Relaxed surfaces of NiSiMg (P4/nmm)

Miller indices refer to the conventional cell with roughly a = 3.8 Å, c = 6.0 Å. A slab's termination, or an adsorbate's site, needn't be the most stable one. Unless it was free, the lattice is the bulk crystal's, which may come from another functional.

A (001) slab (4 Mg, 4 Ni and 4 Si atoms), relaxed in RPBE:
12
Lattice="3.9328 0 0 0 3.9328 0 0 0 24.3751" pbc="T T F"
Mg 2.95 2.95 7.295
Si 0.983 0.983 7.864
Ni 2.95 0.983 9.176
Ni 0.983 2.95 9.176
Si 2.95 2.95 10.449
Mg 0.983 0.983 11.152
Mg 2.95 2.95 13.223
Si 0.983 0.983 13.926
Ni 2.95 0.983 15.199
Ni 0.983 2.95 15.199
Si 2.95 2.95 16.511
Mg 0.983 0.983 17.08

A (001) slab with H added as an adsorbate (1 H, 8 Mg, 8 Ni and 8 Si atoms), relaxed in RPBE with the first 14 atoms held:
25
Lattice="3.9328 3.9328 0 -3.9328 3.9328 0 0 0 24.3751" pbc="T T F"
Mg -0.983 2.95 6.045
Mg 2.95 2.95 6.045
Si 0.983 0.983 6.614
Si 0.983 4.916 6.614
Ni -0.983 0.983 7.926
Ni -2.95 2.95 7.926
Ni 0.983 2.95 7.926
Ni -0.983 4.916 7.926
Si -0.983 2.95 9.199
Si 2.95 2.95 9.199
Mg 0.983 0.983 9.902
Mg 0.983 4.916 9.902
Mg -0.983 2.95 11.973
Mg 2.95 2.95 11.973
Si 0.982 0.983 12.663
Si 0.982 4.917 12.663
Ni 0.999 2.95 13.968
Ni -0.984 4.932 13.969
Ni 2.948 4.9 13.969
Ni 0.967 6.882 13.97
Si -0.984 2.95 15.246
Si 2.949 2.95 15.257
Mg 0.981 0.984 15.781
Mg 0.981 4.915 15.781
H 2.943 2.95 16.82

A (001) slab with H added as an adsorbate (1 H, 8 Mg, 8 Ni and 8 Si atoms), relaxed in RPBE with the first 14 atoms held:
25
Lattice="3.9328 3.9328 0 -3.9328 3.9328 0 0 0 24.3751" pbc="T T F"
Mg -0.983 2.95 6.045
Mg 2.95 2.95 6.045
Si 0.983 0.983 6.614
Si 0.983 4.916 6.614
Ni -0.983 0.983 7.926
Ni -2.95 2.95 7.926
Ni 0.983 2.95 7.926
Ni -0.983 4.916 7.926
Si -0.983 2.95 9.199
Si 2.95 2.95 9.199
Mg 0.983 0.983 9.902
Mg 0.983 4.916 9.902
Mg -0.983 2.95 11.973
Mg 2.95 2.95 11.973
Si 0.983 0.983 12.665
Si 0.983 4.916 12.683
Ni -0.968 0.984 13.944
Ni 0.983 2.934 13.942
Ni -2.95 2.965 13.945
Ni -0.999 4.917 13.944
Si -0.983 2.95 15.155
Si 2.949 2.95 15.155
Mg 0.983 4.915 15.798
Mg 0.983 0.982 16.064
H 0.983 1.01 17.812

A (001) slab with CO added as an adsorbate (1 C, 8 Mg, 8 Ni, 1 O and 8 Si atoms), relaxed in RPBE with the first 14 atoms held:
26
Lattice="3.9328 3.9328 0 -3.9328 3.9328 0 0 0 24.3751" pbc="T T F"
Mg -0.983 2.95 6.045
Mg 2.95 2.95 6.045
Si 0.983 0.983 6.614
Si 0.983 4.916 6.614
Ni -0.983 0.983 7.926
Ni -2.95 2.95 7.926
Ni 0.983 2.95 7.926
Ni -0.983 4.916 7.926
Si -0.983 2.95 9.199
Si 2.95 2.95 9.199
Mg 0.983 0.983 9.902
Mg 0.983 4.916 9.902
Mg -0.983 2.95 11.973
Mg 2.95 2.95 11.973
Si 0.993 4.928 12.643
Si 0.97 0.978 12.688
Ni -0.973 4.89 13.898
Ni -0.989 1.007 13.969
Ni -2.925 2.941 14.009
Ni 0.969 2.963 13.956
Si -0.994 6.86 15.113
Si -0.975 2.97 15.249
Mg -2.933 4.901 15.93
Mg 1.044 4.918 15.923
C -1.054 4.049 16.906
O -0.074 4.401 17.613

A (001) slab with CO added as an adsorbate (1 C, 8 Mg, 8 Ni, 1 O and 8 Si atoms), relaxed in RPBE with the first 14 atoms held:
26
Lattice="3.9328 3.9328 0 -3.9328 3.9328 0 0 0 24.3751" pbc="T T F"
Mg -0.983 2.95 6.045
Mg 2.95 2.95 6.045
Si 0.983 0.983 6.614
Si 0.983 4.916 6.614
Ni -0.983 0.983 7.926
Ni -2.95 2.95 7.926
Ni 0.983 2.95 7.926
Ni -0.983 4.916 7.926
Si -0.983 2.95 9.199
Si 2.95 2.95 9.199
Mg 0.983 0.983 9.902
Mg 0.983 4.916 9.902
Mg -0.983 2.95 11.973
Mg 2.95 2.95 11.973
Si -2.948 4.916 12.665
Si 0.985 4.916 12.665
Ni 0.994 2.95 13.961
Ni -0.982 4.927 13.961
Ni 2.95 4.905 13.961
Ni 0.972 6.882 13.962
Si -0.987 2.95 15.223
Si 2.949 2.95 15.259
Mg 0.979 0.983 15.814
Mg 0.979 4.916 15.814
C 2.926 2.95 17.102
O 2.922 2.95 18.297

A (001) slab with CO added as an adsorbate (1 C, 8 Mg, 8 Ni, 1 O and 8 Si atoms), relaxed in RPBE with the first 14 atoms held:
26
Lattice="3.9328 3.9328 0 -3.9328 3.9328 0 0 0 24.3751" pbc="T T F"
Mg -0.983 2.95 6.045
Mg 2.95 2.95 6.045
Si 0.983 0.983 6.614
Si 0.983 4.916 6.614
Ni -0.983 0.983 7.926
Ni -2.95 2.95 7.926
Ni 0.983 2.95 7.926
Ni -0.983 4.916 7.926
Si -0.983 2.95 9.199
Si 2.95 2.95 9.199
Mg 0.983 0.983 9.902
Mg 0.983 4.916 9.902
Mg -0.983 2.95 11.973
Mg 2.95 2.95 11.973
Si -2.95 4.909 12.643
Si 0.983 4.913 12.701
Ni 0.983 2.931 13.943
Ni -0.967 0.993 13.952
Ni -2.95 2.96 13.954
Ni -0.999 4.926 13.952
Si -0.978 2.959 15.231
Si 2.945 2.959 15.231
Mg 0.983 4.915 15.781
Mg 0.983 0.983 15.851
C 0.983 1.77 17.943
O 0.983 2.189 19.017
